Sc2FeIn4Sn2 (I4/mmm)

This crystal was built from Sc2FeAl4Si2 (I4/mmm; itself a constructed crystal) by replacing Si by Sn, then replacing Al by In.

Method
The DFT code relaxed the cell in PBEsol, with the DFT code's soft PAW datasets, plane waves to 420 eV, Gaussian smearing of 0.1 eV. A copy was also relaxed with the hybrid HSE06, the machine-learned potential MACE-MPA-0 and r2SCAN.

Computing times, on virtual CPUs of a shared AMD EPYC server
Method | k-points | One run
PBEsol | 7×7×7 | 47 s on 1 CPU
r2SCAN | 7×7×7 | 44 s on 1 CPU
HSE06 | 7×7×7 | 1.8 min on 12 CPUs
MACE-MPA-0 | n/a | under 1 s on 1 CPU
One run is the wall time to compute the 9-atom cell from scratch, at fixed geometry with those k-points, plus any analysis of its bands, orbitals and charges, which differs between methods.

The properties listed below are for a state with no moment on Fe. Bulk Sc2FeIn4Sn2 was computed without spin, since parallel spins gain little or nothing in it. At its relaxed geometry under PBEsol, an antiparallel start keeps its moments and ends about 10 meV per magnetic atom lower, which may be the k-mesh's error, so whether it is magnetic is left open. HSE06 tends to make a metal's bands too wide and its moments too large, so a GGA is often nearer to measurement. The density of states is a broadened average over interpolated bands, and can be 20% or more from the value at the Fermi level itself.

Properties
Formation energy (eV/atom): PBEsol gives −0.267, HSE06 gives −0.088, MACE-MPA-0 gives −0.195, r2SCAN gives −0.212
Volume per atom (Å³): PBEsol gives 21.75, HSE06 gives 22.27, MACE-MPA-0 gives 22.90, r2SCAN gives 22.35
Bulk modulus (GPa): PBEsol gives 77, r2SCAN gives 75
Density of states at E_F (states/eV per atom): PBEsol gives 0.44, HSE06 gives 0.32, r2SCAN gives 0.41
Shear modulus (GPa): PBEsol gives 18, r2SCAN gives 25
Highest phonon at Γ (cm⁻¹): PBEsol gives 250, MACE-MPA-0 gives 189, r2SCAN gives 246

It has no band gap in PBEsol, and the states at the Fermi level are mainly Fe d and Sc d. It has none in HSE06 either.

Stability
At 0 K, PBEsol finds no imaginary vibration at the zone centre, though MACE-MPA-0 finds it unstable against strain.

Structure
The crystal is tetragonal (I4/mmm). Its primitive cell in extended XYZ format, in Å:
9
Lattice="0 -4.3704 0 -4.3704 0 0 2.1852 -2.1852 -10.25" pbc="T T T"
In -2.185 -4.37 -8.802
In 0 -2.185 -1.448
In 0 -2.185 -8.802
In -2.185 -4.37 -1.448
Sn -2.185 -2.185 -3.786
Sn 0 -4.37 -6.464
Sc -2.185 -2.185 -6.683
Sc 0 -4.37 -3.567
Fe 0 0 0